Relaxed point defects in PrBi2AuO4 (P4/mmm)

Each is one defect in a periodic cell, named by the atoms that it adds and removes. Nearby atoms may have rearranged, and its site needn't be the most stable one. Unless it was free, the lattice is the bulk crystal's, which may come from another functional.

One interstitial Bi atom (Au8Bi17O32Pr8, charge -1), loosely relaxed in r2SCAN:
65
Lattice="-7.8768 -7.8768 0 7.8768 -7.8768 0 0 -7.8768 9.1464" pbc="T T T"
Pr 0.047 -11.973 0.022
Pr -3.938 -11.771 0.023
Pr -4.079 -7.918 0.01
Pr 0.023 -7.88 0.011
Pr 4.067 -7.815 0.004
Pr -3.933 -3.964 0.026
Pr -0.05 -3.789 0.026
O -6.055 -9.127 0.743
O 1.267 -13.97 0.756
O 6.672 -9.71 0.84
O -1.816 -14.572 0.863
O 0.015 -9.853 1.482
O -1.951 -7.898 1.484
O 1.961 -7.861 1.489
O -0.019 -5.916 1.49
O 3.645 -5.827 1.48
O -2.043 -4.22 1.517
O -1.858 -11.824 1.571
O 2.028 -11.602 1.564
O -3.703 -9.897 1.564
O 3.926 -9.727 1.553
O -3.955 -6.054 1.602
O 1.829 -3.901 1.611
Bi 1.811 -5.903 2.648
Bi -2.365 -13.611 2.69
Bi 2.082 -13.508 2.655
Bi 5.724 -10.209 2.684
Bi -5.628 -9.937 2.654
Bi -1.814 -9.834 2.652
Bi 1.967 -9.7 2.651
Bi -1.963 -6.075 2.653
Bi -0.165 -15.74 3.202
Au 0.001 -19.543 4.523
Au 3.87 -15.756 4.549
Au -0.054 -11.965 4.523
Au -4.022 -11.802 4.633
Au 3.853 -11.781 4.634
Au 0.016 -7.891 4.565
Au 3.968 -7.897 4.551
Au 0.26 -15.753 5.738
Bi -5.849 -13.769 6.494
Bi 5.889 -13.739 6.486
Bi -1.994 -9.883 6.494
Bi 2.02 -9.859 6.492
Bi -1.945 -17.76 6.627
Bi 2.075 -17.817 6.621
Bi -1.983 -13.778 6.624
Bi 2.035 -13.645 6.62
O -0.014 -21.633 7.42
O 5.872 -15.753 7.42
O -5.879 -15.741 7.441
O 0.001 -9.871 7.429
O -3.923 -17.738 7.644
O -1.962 -19.696 7.719
O 2.012 -19.736 7.688
O 0.064 -17.79 7.729
O 3.977 -17.734 7.737
O -1.991 -15.789 7.724
O 2.004 -15.715 7.672
O -3.929 -13.799 7.71
O -0.01 -13.723 7.719
O 3.971 -13.73 7.668
O -1.999 -11.818 7.655
O 1.974 -11.763 7.747
Pr -0.008 -7.884 8.936

One interstitial Bi atom (Au8Bi17O32Pr8, charge +2, atomic moments summing to 0.7 μB), loosely relaxed in r2SCAN:
65
Lattice="-7.8768 -7.8768 0 7.8768 -7.8768 0 0 -7.8768 9.1464" pbc="T T T"
Pr 3.992 -7.804 0.083
O -3.882 -9.776 1.345
O 0.159 -13.704 1.369
O -2.042 -11.967 1.436
O 2.013 -11.711 1.421
O -0.097 -9.814 1.367
O -5.792 -7.81 1.409
O -1.978 -7.812 1.428
O 1.906 -7.753 1.444
O 6.074 -7.745 1.44
O -3.882 -5.815 1.359
O -0.065 -5.827 1.364
O 2.145 -4.083 1.423
O -1.907 -3.834 1.423
O 0.18 -1.932 1.369
O 3.987 -9.736 1.482
Bi 2.064 -13.742 2.477
Bi -5.793 -9.788 2.503
Bi -1.977 -9.787 2.511
Bi 1.891 -9.79 2.459
Bi 6.093 -9.79 2.457
O 3.995 -6.431 2.545
Bi -1.954 -5.866 2.482
Bi -1.61 -13.708 2.643
Bi 1.719 -5.826 2.636
Au 3.997 -10.304 4.416
Au 0.422 -15.71 4.482
Bi -3.891 -15.341 4.468
Au -7.675 -11.566 4.49
Au -0.029 -11.61 4.51
Au -0.241 -7.87 4.49
Au -3.919 -7.841 4.528
Au 3.998 -12.902 4.572
Au -3.898 -11.313 4.592
Bi -1.801 -17.662 6.501
Bi 2.059 -17.607 6.538
Bi -5.885 -13.58 6.508
Bi -1.873 -13.587 6.505
Bi 1.915 -9.79 6.502
Bi -1.948 -9.732 6.533
Bi 2.015 -13.757 6.592
Bi 5.975 -13.763 6.59
O -3.866 -17.627 7.521
O -5.831 -15.639 7.489
O -1.915 -15.636 7.491
O -3.874 -13.646 7.527
O 0.074 -21.576 7.608
O -1.889 -19.594 7.578
O 2.023 -19.578 7.639
O 0.091 -17.636 7.62
O 0.053 -13.701 7.614
O -1.903 -11.699 7.634
O 2.018 -11.712 7.586
O 0.036 -9.76 7.611
O 4.002 -17.573 7.688
O 2.043 -15.664 7.679
O 5.955 -15.672 7.678
O 4.009 -13.715 7.773
Pr -3.875 -19.517 8.971
Pr -3.88 -15.648 8.985
Pr 0.038 -19.625 9.083
Pr 3.994 -19.567 9.114
Pr -7.761 -15.679 9.06
Pr -0.002 -15.684 9.066
Pr 0.074 -11.744 9.079

One interstitial Bi atom (Au8Bi17O32Pr8, charge +4, atomic moments summing to 0.7 μB), loosely relaxed in r2SCAN:
65
Lattice="-7.8768 -7.8768 0 7.8768 -7.8768 0 0 -7.8768 9.1464" pbc="T T T"
Pr 4.099 -7.695 0.102
O 2.355 -4.761 0.951
O -3.784 -5.705 1.349
O 0.27 -13.58 1.402
O -1.971 -11.861 1.429
O 2.138 -11.61 1.398
O -3.974 -9.752 1.401
O -0.008 -9.764 1.442
O -1.935 -7.83 1.415
O 1.994 -7.844 1.397
O 6.215 -7.675 1.381
O -5.687 -7.56 1.414
O -0.048 -5.838 1.362
O -1.756 -3.751 1.403
O 0.469 -1.889 1.432
O 4.101 -9.663 1.494
Bi 6.212 -9.691 2.399
Bi -1.902 -5.836 2.42
Bi 2.169 -13.533 2.504
Bi -1.948 -9.806 2.469
Bi 2.029 -9.76 2.47
Bi 1.87 -5.969 2.515
Bi -1.514 -13.66 2.627
O 4.106 -6.528 2.573
Bi -5.691 -9.288 2.667
Au -6.153 -11.598 4.385
Au 4.194 -10.164 4.414
Au 0.313 -15.458 4.491
Bi -3.765 -15.283 4.548
Au 7.001 -11.75 4.494
Au -3.499 -11.584 4.521
Au -0.277 -11.533 4.52
Au 4.121 -15.547 4.556
Au 4.206 -12.752 4.589
Bi -1.736 -13.522 6.53
Bi 2.045 -9.725 6.505
Bi -1.713 -17.565 6.551
Bi 2.19 -17.484 6.597
Bi 2.136 -13.686 6.59
Bi -5.733 -13.506 6.596
Bi -1.823 -9.672 6.593
Bi 6.076 -13.681 6.665
O -3.79 -17.542 7.512
O -5.729 -15.593 7.499
O -1.819 -15.568 7.535
O 2.126 -11.629 7.504
O 0.203 -21.497 7.645
O -1.785 -19.523 7.615
O 0.222 -17.561 7.612
O -3.752 -13.574 7.573
O 0.178 -13.638 7.612
O -1.766 -11.615 7.641
O 0.157 -9.692 7.626
O 2.154 -19.467 7.661
O 4.128 -17.482 7.693
O 2.152 -15.57 7.702
O 6.092 -15.612 7.703
O 4.141 -13.647 7.723
Pr -3.79 -19.454 8.963
Pr -3.785 -15.579 8.981
Pr 0.145 -19.531 9.085
Pr -7.638 -15.6 9.052
Pr 0.078 -15.639 9.069
Pr 0.251 -11.715 9.116
Pr -3.735 -11.595 9.107

One interstitial Au atom (Au9Bi16O32Pr8, charge +1), loosely relaxed in r2SCAN:
65
Lattice="-7.8768 -7.8768 0 7.8768 -7.8768 0 0 -7.8768 9.1464" pbc="T T T"
Pr -3.937 -11.801 0
Pr 0.002 -7.863 0.014
Pr 3.933 -7.862 0.012
Pr -0.006 -3.924 0
O -1.973 -11.801 1.45
O 0.004 -13.761 1.467
O 1.965 -11.738 1.466
O -3.959 -9.839 1.467
O -0.001 -9.829 1.512
O 3.926 -9.827 1.513
O -5.916 -7.863 1.457
O -1.987 -7.862 1.48
O 1.964 -7.862 1.534
O 5.918 -7.863 1.481
O -3.96 -5.886 1.467
O -0.001 -5.896 1.513
O 3.926 -5.898 1.513
O 1.966 -3.987 1.466
O -1.975 -3.922 1.45
O 0.003 -1.963 1.468
Bi 1.966 -13.717 2.516
Bi -5.912 -9.885 2.514
Bi -1.98 -13.748 2.558
Bi -1.965 -9.856 2.555
Bi 5.898 -9.853 2.561
Bi 1.968 -9.836 2.602
Bi -1.965 -5.869 2.553
Bi 1.968 -5.889 2.602
Au -3.537 -15.738 4.559
Au -0.643 -15.737 4.581
Au 1.998 -15.741 4.573
Au -3.903 -11.892 4.568
Au -0.029 -11.723 4.575
Au 3.955 -11.719 4.574
Au -3.257 -7.857 4.564
Au -0.371 -7.865 4.579
Au -0.032 -4.001 4.57
Bi -5.909 -13.767 6.54
Bi 1.967 -9.835 6.542
Bi 1.967 -17.762 6.63
Bi -1.978 -17.731 6.585
Bi -1.979 -13.749 6.586
Bi 1.966 -13.718 6.627
Bi 5.914 -13.747 6.588
Bi -1.964 -9.857 6.588
O 0.009 -21.652 7.63
O -3.941 -17.705 7.632
O -5.906 -15.739 7.611
O -3.941 -13.775 7.631
O 0.008 -9.828 7.632
O -1.97 -19.678 7.694
O 1.968 -19.742 7.677
O 0.014 -17.716 7.677
O 3.93 -17.719 7.676
O -1.956 -15.741 7.664
O 1.971 -15.742 7.687
O 5.892 -15.739 7.661
O 0.015 -13.763 7.679
O 3.928 -13.761 7.675
O -1.969 -11.803 7.694
O 1.968 -11.739 7.677
Pr -0.006 -19.678 9.143
Pr 3.939 -19.679 9.144
Pr -3.946 -15.739 9.132
Pr 0 -7.863 9.13

One interstitial Au atom (Au9Bi16O32Pr8, charge +3), loosely relaxed in r2SCAN:
65
Lattice="-7.8768 -7.8768 0 7.8768 -7.8768 0 0 -7.8768 9.1464" pbc="T T T"
Pr -0.033 -11.693 0.021
O -3.944 -9.734 1.432
O -4.014 -5.773 1.433
O -0.056 -5.776 1.433
O 1.937 -3.852 1.418
O -2.016 -3.762 1.417
O -0.035 -13.666 1.52
O -2.005 -11.742 1.495
O 1.927 -11.657 1.492
O -0.054 -9.722 1.503
O 3.856 -9.711 1.474
O -2.018 -7.764 1.454
O 1.927 -7.761 1.477
O -5.934 -7.744 1.463
O 5.868 -7.747 1.487
O 3.937 -5.798 1.471
O -0.031 -1.853 1.45
Bi -2.02 -5.735 2.44
Bi 1.945 -13.64 2.503
Bi -5.927 -9.766 2.458
Bi -2.016 -9.753 2.492
Bi 5.818 -9.719 2.526
Bi 1.988 -5.784 2.519
Bi -2.036 -13.687 2.57
Bi 1.96 -9.7 2.562
Au -0.031 -18.303 4.56
Au 2.74 -15.67 4.562
Au -0.024 -15.588 4.551
Au -4.005 -11.92 4.564
Au 3.906 -11.464 4.556
Au 0.172 -7.829 4.558
Au -2.541 -7.706 4.557
Au 3.771 -7.746 4.556
Au -0.06 -5.116 4.553
Bi -2.058 -17.598 6.595
Bi -5.886 -13.662 6.596
Bi -2.032 -13.686 6.552
Bi 1.949 -13.637 6.616
Bi -2.013 -9.749 6.629
Bi 1.963 -9.699 6.555
Bi 1.952 -17.644 6.659
Bi 5.859 -13.616 6.679
O -4.009 -17.587 7.645
O -5.944 -15.638 7.641
O -2.003 -15.625 7.63
O -3.928 -13.675 7.645
O -0.02 -13.665 7.598
O -1.997 -11.741 7.623
O 1.936 -11.656 7.627
O -0.04 -9.72 7.613
O -0.041 -21.531 7.683
O 1.946 -19.607 7.699
O -2.008 -19.518 7.7
O -0.017 -17.607 7.668
O 3.944 -17.612 7.685
O 1.95 -15.622 7.654
O 5.867 -15.641 7.667
O 3.875 -13.651 7.688
Pr -0.035 -23.508 9.137
Pr -3.974 -19.568 9.133
Pr 3.903 -19.569 9.131
Pr -3.973 -15.627 9.129
Pr -0.036 -15.632 9.126
Pr 3.902 -15.637 9.136
Pr -0.035 -11.69 9.096

One interstitial Au atom (Au9Bi16O32Pr8, charge -1), loosely relaxed in r2SCAN:
65
Lattice="-7.8768 -7.8768 0 7.8768 -7.8768 0 0 -7.8768 9.1464" pbc="T T T"
Pr -3.937 -11.815 0.009
Pr -0.045 -11.774 0.016
Pr 3.939 -7.88 0.009
Pr 7.82 -7.931 0.017
Au -5.897 -5.93 -0.001
O -1.986 -11.803 1.519
O -3.931 -9.859 1.511
O -0.019 -9.829 1.504
O 3.944 -9.838 1.51
O -1.956 -7.891 1.495
O 1.965 -7.869 1.473
O 5.888 -7.893 1.521
O 0.009 -5.909 1.457
O 3.93 -5.908 1.498
O -1.959 -3.929 1.495
O 1.964 -3.947 1.473
O -0.022 -1.991 1.507
O -0.133 -13.787 1.603
O 1.962 -11.691 1.614
O -5.915 -8.003 1.613
O -3.822 -5.911 1.63
Bi -5.888 -9.902 2.64
Bi 5.913 -9.862 2.605
Bi -1.959 -9.837 2.603
Bi 1.987 -9.791 2.64
Bi -1.903 -5.911 2.628
Bi 1.97 -5.909 2.573
Bi -2.017 -13.786 2.653
Bi 1.971 -13.781 2.661
Au 0.058 -15.739 4.572
Au -3.987 -11.836 4.581
Au 0.053 -11.826 4.573
Au 3.965 -11.807 4.582
Au 7.851 -11.824 4.564
Au -3.904 -7.889 4.583
Au -0.023 -7.878 4.563
Au 3.885 -7.854 4.574
Bi -1.977 -17.744 6.544
Bi 1.948 -17.668 6.507
Bi -5.928 -13.778 6.485
Bi -1.93 -13.786 6.497
Bi 5.833 -13.787 6.519
Bi 1.946 -9.902 6.508
Bi -1.982 -9.833 6.544
Bi 1.961 -13.785 6.574
O -0.123 -21.664 7.517
O 1.975 -19.569 7.533
O -5.902 -15.879 7.535
O -3.918 -17.748 7.641
O -0.007 -17.719 7.639
O 3.956 -17.704 7.644
O -1.95 -15.774 7.626
O -3.807 -13.788 7.552
O -1.955 -11.8 7.628
O -0.01 -9.856 7.638
O -1.981 -19.685 7.655
O 5.892 -15.765 7.654
O 1.97 -15.746 7.674
O 0.006 -13.786 7.65
O 3.923 -13.785 7.69
O 1.969 -11.824 7.675
Pr -3.879 -15.815 9.13
Pr -0.003 -15.759 9.139
Pr -3.891 -11.768 9.133
Pr -0.005 -11.813 9.139

One interstitial O atom (Au8Bi16O33Pr8, charge +2), loosely relaxed in r2SCAN:
65
Lattice="-7.8768 -7.8768 0 7.8768 -7.8768 0 0 -7.8768 9.1464" pbc="T T T"
Pr -0.057 -11.819 0.018
Pr 3.834 -11.81 0.01
Pr 3.851 -7.868 0.014
Pr 7.801 -7.868 0.024
O -2.064 -11.813 1.425
O -2.054 -7.856 1.445
O -2.045 -3.937 1.42
O -0.101 -13.771 1.496
O 1.885 -11.755 1.484
O -4.056 -9.84 1.45
O -0.082 -9.838 1.488
O 3.833 -9.834 1.52
O -5.983 -7.853 1.514
O 1.879 -7.877 1.532
O 5.813 -7.881 1.477
O -4.03 -5.891 1.49
O -0.056 -5.903 1.491
O 3.823 -5.903 1.503
O 1.885 -3.971 1.506
O -0.052 -1.979 1.491
Bi -2.039 -13.728 2.516
Bi -5.968 -9.88 2.548
Bi -2.054 -9.87 2.519
Bi 5.828 -9.905 2.522
Bi -2.032 -5.872 2.53
Bi 1.949 -13.769 2.589
Bi 1.863 -9.866 2.56
Bi 1.873 -5.888 2.564
O 2.974 -15.144 4.539
Au -1.578 -15.751 4.575
Au 0.945 -15.816 4.571
Au 7.639 -11.836 4.577
Au -3.966 -11.736 4.568
Au -0.331 -11.733 4.575
Au 3.976 -11.706 4.572
Au -0.351 -8.021 4.58
Au -3.001 -7.908 4.576
Bi -2.038 -17.792 6.619
Bi 1.913 -17.759 6.6
Bi -5.999 -13.762 6.579
Bi 1.954 -13.762 6.559
Bi -2.033 -13.726 6.627
Bi 5.853 -13.748 6.612
Bi -2.046 -9.874 6.624
Bi 1.872 -9.865 6.588
O 1.886 -19.726 7.644
O -4.025 -17.715 7.623
O -5.986 -15.754 7.613
O 1.904 -15.732 7.627
O -4.04 -13.777 7.637
O -0.082 -13.769 7.641
O -0.045 -21.661 7.653
O -2.04 -19.695 7.728
O -0.041 -17.732 7.658
O 3.837 -17.723 7.694
O -2.053 -15.756 7.661
O 5.828 -15.737 7.695
O 3.86 -13.766 7.655
O -2.06 -11.816 7.723
O 1.888 -11.758 7.662
O -0.07 -9.837 7.655
Pr -4.023 -15.744 9.124
Pr -0.075 -15.742 9.119
Pr -0.057 -11.819 9.132
Pr 3.833 -11.811 9.137

Pr in place of one Bi atom (Au8Bi15O32Pr9, charge +2), loosely relaxed in r2SCAN:
64
Lattice="-7.8768 -7.8768 0 7.8768 -7.8768 0 0 -7.8768 9.1464" pbc="T T T"
Pr -0.002 -11.685 0.019
Pr 3.937 -11.675 0.038
Pr -3.938 -7.746 0.026
Pr -0.007 -7.748 0.042
Pr 3.944 -7.744 0.009
Pr -0.006 -3.807 -0.001
O -0.078 -13.663 1.439
O -5.901 -7.813 1.431
O -1.982 -11.663 1.506
O 1.97 -11.608 1.469
O -3.878 -9.726 1.48
O 3.904 -9.7 1.493
O 5.889 -7.762 1.471
O 1.957 -7.741 1.53
O -3.835 -5.776 1.462
O -0.002 -5.767 1.523
O 3.9 -5.771 1.465
O -1.968 -3.801 1.511
O 1.976 -3.821 1.466
O -0.03 -1.844 1.468
O -0.024 -9.714 1.552
O -1.959 -7.757 1.565
Bi -2.003 -13.657 2.528
Bi -5.864 -9.727 2.502
Bi 5.872 -9.704 2.537
Pr 2.008 -13.651 2.578
Bi -1.989 -9.74 2.593
Bi 1.985 -9.72 2.566
Bi -1.975 -5.755 2.573
Bi 1.994 -5.753 2.562
Au 0.035 -17.077 4.574
Au -3.909 -15.578 4.593
Au 3.798 -15.572 4.618
Au -7.744 -11.866 4.577
Au 0.093 -11.801 4.586
Au 3.801 -11.771 4.611
Au -3.963 -11.646 4.607
Au -0.07 -14.511 4.651
Bi -2 -17.576 6.637
Bi 2.02 -17.596 6.643
Bi 2.006 -13.66 6.636
Bi -5.882 -13.628 6.582
Bi -2.042 -13.645 6.639
Bi 5.894 -13.63 6.578
Bi -1.993 -9.737 6.585
Bi 1.999 -9.729 6.581
O 0.008 -21.524 7.612
O -5.91 -15.623 7.611
O 5.919 -15.621 7.605
O 0 -9.723 7.605
O -1.971 -19.569 7.654
O 1.978 -19.57 7.676
O -3.973 -17.595 7.683
O -0.009 -17.589 7.692
O 3.998 -17.587 7.694
O -1.981 -15.625 7.697
O 1.978 -15.632 7.717
O -0.018 -13.661 7.682
O 3.991 -13.654 7.68
O -3.98 -13.646 7.705
O -1.98 -11.667 7.667
O 1.975 -11.672 7.669
Pr 0 -23.5 9.123
Pr -3.928 -19.565 9.145

Pr in place of one Bi atom (Au8Bi15O32Pr9, charge +4), loosely relaxed in r2SCAN:
64
Lattice="-7.8768 -7.8768 0 7.8768 -7.8768 0 0 -7.8768 9.1464" pbc="T T T"
Pr -3.959 -11.794 0.014
Pr -0.057 -7.884 0.028
Pr 3.919 -7.877 0.036
Pr -0.044 -3.919 0.018
O -5.946 -8.014 1.347
O -0.175 -13.79 1.359
O 1.937 -11.717 1.388
O -3.858 -5.909 1.381
O -2.004 -11.786 1.497
O -3.933 -9.842 1.505
O -0.035 -9.839 1.484
O 3.921 -9.824 1.522
O -1.997 -7.897 1.503
O 5.852 -7.888 1.53
O 1.935 -7.831 1.513
O -0.001 -5.888 1.492
O 3.856 -5.894 1.504
O -1.997 -3.905 1.509
O 1.917 -3.94 1.504
O -0.096 -1.971 1.487
Pr 1.92 -13.835 2.375
Bi -2.038 -13.747 2.475
Bi -5.952 -9.851 2.499
Bi 1.909 -9.816 2.487
Bi 5.881 -9.835 2.545
Bi -1.971 -5.926 2.499
Bi -1.981 -9.837 2.569
Bi 1.914 -5.899 2.567
Au 0.094 -16.08 4.537
Au 3.879 -14.115 4.644
Au -0.205 -13.371 4.606
Au 1.799 -11.741 4.613
Au -4.01 -11.583 4.583
Au 4.453 -11.487 4.566
Au -4.06 -8.812 4.558
Au -0.054 -7.754 4.592
Bi -1.994 -17.715 6.611
Bi 1.931 -17.699 6.631
Bi -5.95 -13.762 6.559
Bi -1.989 -9.829 6.586
Bi 5.936 -13.812 6.653
Bi -2.056 -13.747 6.676
Bi 1.918 -9.795 6.665
Bi 1.925 -13.824 6.789
O 0.02 -21.643 7.64
O -1.99 -19.672 7.638
O 1.921 -19.683 7.604
O -3.956 -17.715 7.641
O 3.933 -17.701 7.647
O -2.02 -15.75 7.621
O -5.926 -15.703 7.618
O -4.013 -13.768 7.64
O -0.077 -17.711 7.657
O 5.881 -15.767 7.661
O -0.109 -13.789 7.744
O 3.979 -13.789 7.742
O -1.995 -11.792 7.654
O 1.945 -11.787 7.72
O -0.008 -9.847 7.66
O 1.931 -15.82 7.78
Pr -0.04 -19.671 9.131
Pr 3.91 -19.659 9.143
Pr -3.953 -15.768 9.132
Pr 7.822 -15.766 9.131

Pr in place of one Bi atom (Au8Bi15O32Pr9, charge +1, atomic moments summing to 0.6 μB), loosely relaxed in r2SCAN:
64
Lattice="-7.8768 -7.8768 0 7.8768 -7.8768 0 0 -7.8768 9.1464" pbc="T T T"
Pr -3.928 -11.689 0.004
Pr 0.001 -11.683 0.017
Pr 3.938 -11.677 0.03
Pr -3.94 -7.743 0.027
Pr -0.002 -7.747 0.04
Pr 3.944 -7.743 0.008
Pr -0.003 -3.806 0.002
O -0.078 -13.657 1.436
O -5.903 -7.811 1.447
O -1.977 -11.659 1.508
O 1.971 -11.605 1.465
O -3.88 -9.726 1.484
O -0.024 -9.708 1.545
O 3.906 -9.702 1.48
O 5.891 -7.759 1.48
O 1.955 -7.741 1.526
O -3.845 -5.773 1.463
O -0.001 -5.771 1.517
O 3.903 -5.771 1.462
O -1.967 -3.807 1.505
O 1.972 -3.821 1.475
O -0.03 -1.846 1.463
O -1.956 -7.758 1.556
Bi -1.995 -13.653 2.542
Bi -5.866 -9.727 2.519
Bi 5.873 -9.708 2.543
Pr 2.001 -13.641 2.585
Bi -1.979 -9.741 2.602
Bi 1.984 -9.724 2.579
Bi -1.969 -5.755 2.579
Bi 1.995 -5.753 2.578
Au 0.027 -17.108 4.576
Au -3.943 -15.609 4.592
Au 3.83 -15.558 4.615
Au -0.056 -14.502 4.643
Au -3.957 -11.658 4.605
Au 0.085 -11.716 4.579
Au 3.823 -11.748 4.608
Au 0.033 -4.081 4.582
Bi -1.999 -17.579 6.629
Bi 2.017 -17.598 6.627
Bi 2 -13.652 6.625
Bi -5.886 -13.628 6.569
Bi -2.032 -13.642 6.625
Bi 5.899 -13.628 6.572
Bi -1.984 -9.737 6.574
Bi 1.996 -9.732 6.571
O 0.009 -21.526 7.621
O -5.913 -15.621 7.618
O 5.926 -15.623 7.608
O 0.001 -9.718 7.615
O -1.969 -19.57 7.659
O 1.978 -19.572 7.67
O -3.97 -17.594 7.694
O -0.005 -17.592 7.698
O 4.001 -17.589 7.692
O -1.977 -15.623 7.688
O 1.978 -15.632 7.703
O -0.014 -13.657 7.689
O 3.99 -13.651 7.688
O -3.97 -13.647 7.703
O -1.973 -11.667 7.662
O 1.975 -11.667 7.673
Pr 0.002 -23.5 9.128

Pr in place of one Bi atom (Au8Bi15O32Pr9, charge +3, atomic moments summing to 0.6 μB), relaxed in r2SCAN:
64
Lattice="-7.8768 -7.8768 0 7.8768 -7.8768 0 0 -7.8768 9.1464" pbc="T T T"
Pr 3.938 -11.81 0.016
Pr 3.945 -7.875 0.038
Pr 7.875 -7.89 0.016
Pr -0.009 -3.932 0.038
O -0.112 -13.779 1.406
O -1.981 -11.813 1.448
O 1.97 -11.741 1.418
O -3.967 -9.859 1.438
O 0.015 -9.842 1.435
O -5.913 -7.96 1.414
O -1.967 -7.887 1.448
O -3.838 -5.919 1.409
O 3.985 -9.839 1.511
O 1.972 -7.868 1.521
O 5.884 -7.893 1.549
O 0.037 -5.915 1.486
O 3.884 -5.904 1.488
O 1.949 -3.951 1.52
O -0.062 -1.978 1.51
O -1.956 -3.924 1.555
Bi -1.99 -13.756 2.512
Pr 1.969 -13.791 2.489
Bi -1.971 -9.85 2.481
Bi 1.981 -9.859 2.505
Bi -5.921 -9.839 2.509
Bi -1.95 -5.944 2.51
Bi 5.904 -9.848 2.589
Bi 1.966 -5.909 2.554
Au 0.08 -15.833 4.561
Au 3.97 -14.421 4.645
Au -0.036 -13.11 4.633
Au -3.861 -11.866 4.579
Au 3.866 -11.701 4.58
Au 0.001 -10.52 4.564
Au -3.939 -9.133 4.562
Au -0.097 -7.793 4.589
Bi -1.969 -17.729 6.569
Bi 1.959 -17.699 6.623
Bi -5.904 -13.787 6.572
Bi -2.017 -13.758 6.642
Bi 5.956 -13.818 6.647
Bi 1.98 -9.877 6.625
Bi 1.963 -13.789 6.69
Bi -1.974 -9.849 6.667
O -1.943 -19.69 7.602
O 1.958 -19.702 7.595
O -3.885 -17.738 7.64
O -0.04 -17.719 7.641
O -5.89 -15.751 7.595
O -1.988 -15.764 7.598
O 0.059 -21.67 7.653
O 3.901 -17.715 7.712
O 1.97 -15.765 7.703
O 5.917 -15.754 7.703
O -3.987 -13.783 7.655
O -0.054 -13.777 7.708
O 3.998 -13.795 7.71
O -1.975 -11.823 7.702
O 1.972 -11.809 7.703
O 0.042 -9.857 7.709
Pr 0.003 -19.689 9.121
Pr -3.942 -15.771 9.119
Pr -0.01 -15.758 9.141
Pr 3.944 -11.818 9.141

Pr in place of one Au atom (Au7Bi16O32Pr9, charge +2), loosely relaxed in r2SCAN:
64
Lattice="-7.8768 -7.8768 0 7.8768 -7.8768 0 0 -7.8768 9.1464" pbc="T T T"
Pr -3.938 -11.808 0.081
Pr 3.932 -11.813 0.078
Pr -0.01 -7.869 0.175
O -0.011 -13.776 1.389
O -5.904 -7.88 1.379
O 5.9 -7.881 1.394
O -0.011 -1.975 1.4
O -1.969 -11.785 1.511
O 1.947 -11.773 1.486
O -3.924 -9.83 1.496
O -0.027 -9.841 1.519
O 3.911 -9.828 1.514
O -1.986 -7.877 1.518
O 1.964 -7.88 1.496
O -3.924 -5.915 1.486
O -0.028 -5.901 1.515
O 3.907 -5.917 1.505
O -1.971 -3.951 1.501
O 1.946 -3.962 1.477
Bi -1.943 -13.815 2.533
Bi 1.94 -13.816 2.527
Bi -5.938 -9.821 2.536
Bi 5.936 -9.82 2.539
Bi -2.001 -9.851 2.609
Bi 1.986 -9.857 2.605
Bi -1.999 -5.883 2.603
Bi 1.985 -5.875 2.605
Au 0.02 -19.351 4.539
Au 0.016 -12.319 4.536
Au -3.428 -15.74 4.563
Au 3.276 -15.738 4.552
Au -4.04 -11.892 4.631
Au 3.905 -11.778 4.635
Au 0.012 -7.82 4.595
Pr -0.04 -15.715 6.078
Bi -2.249 -18.025 6.396
Bi -2.29 -13.459 6.378
Bi 2.201 -17.985 6.469
Bi -5.963 -13.821 6.511
Bi 5.95 -13.825 6.512
Bi 2.223 -13.502 6.475
Bi -1.939 -9.795 6.512
Bi 1.928 -9.797 6.512
O 0.053 -17.658 7.425
O -1.859 -15.752 7.516
O 1.898 -15.752 7.468
O 0.068 -13.833 7.461
O -0.01 -21.648 7.596
O -5.894 -15.756 7.597
O 5.894 -15.755 7.591
O -0.01 -9.856 7.581
O 1.98 -19.761 7.689
O -1.974 -19.738 7.679
O -3.984 -17.733 7.651
O 4 -17.733 7.669
O -3.997 -13.765 7.66
O 4.01 -13.764 7.68
O -1.982 -11.753 7.67
O 1.99 -11.724 7.69
Pr -0.005 -19.642 9.114
Pr -3.881 -15.749 9.084
Pr 3.886 -15.75 9.109
Pr -0.007 -11.86 9.099
Pr -0.002 -7.879 9.097

Pr in place of one Au atom (Au7Bi16O32Pr9, charge +4), loosely relaxed in r2SCAN:
64
Lattice="-7.8768 -7.8768 0 7.8768 -7.8768 0 0 -7.8768 9.1464" pbc="T T T"
Pr -3.95 -11.811 0.088
Pr 3.923 -11.806 0.087
Pr -0.016 -7.876 0.133
O -0.008 -13.783 1.412
O -5.911 -7.874 1.406
O 5.895 -7.875 1.402
O -0.008 -1.967 1.414
O -1.973 -11.793 1.503
O 1.947 -11.791 1.512
O -3.929 -9.837 1.501
O -0.014 -9.847 1.487
O 3.891 -9.83 1.515
O -1.985 -7.874 1.478
O 1.955 -7.874 1.482
O -3.928 -5.909 1.497
O -0.014 -5.902 1.484
O 3.89 -5.917 1.511
O -1.974 -3.954 1.499
O 1.948 -3.956 1.511
Bi -1.976 -13.785 2.514
Bi 1.959 -13.788 2.508
Bi -5.919 -9.838 2.506
Bi 5.902 -9.842 2.512
Bi -1.987 -9.839 2.579
Bi 1.952 -9.84 2.58
Bi -1.986 -5.905 2.582
Bi 1.951 -5.906 2.583
Au -0.014 -19.225 4.532
Au -3.471 -15.745 4.531
Au 3.614 -15.742 4.533
Au -0.016 -12.323 4.54
Au -3.933 -11.813 4.623
Au 3.951 -11.816 4.624
Au -0.027 -7.873 4.58
Pr -0.042 -15.736 6.034
Bi -2.243 -18.003 6.484
Bi 2.223 -17.971 6.49
Bi -5.968 -13.824 6.53
Bi 5.948 -13.838 6.53
Bi -2.261 -13.499 6.483
Bi 2.234 -13.528 6.492
Bi -1.932 -9.79 6.531
Bi 1.917 -9.799 6.532
O 0.003 -17.632 7.427
O -1.897 -15.741 7.445
O 1.888 -15.75 7.403
O 0.012 -13.862 7.436
O 0 -21.644 7.599
O -5.897 -15.752 7.589
O 5.894 -15.754 7.6
O 0.002 -9.862 7.591
O -1.987 -19.75 7.689
O 1.971 -19.737 7.681
O -4.003 -17.74 7.679
O 3.995 -17.727 7.68
O -4.016 -13.759 7.683
O 4.003 -13.775 7.686
O -1.992 -11.752 7.691
O 1.979 -11.761 7.681
Pr -0.01 -19.657 9.122
Pr -3.914 -15.752 9.106
Pr 3.899 -15.753 9.125
Pr -0.009 -11.844 9.115
Pr -0.004 -7.878 9.111
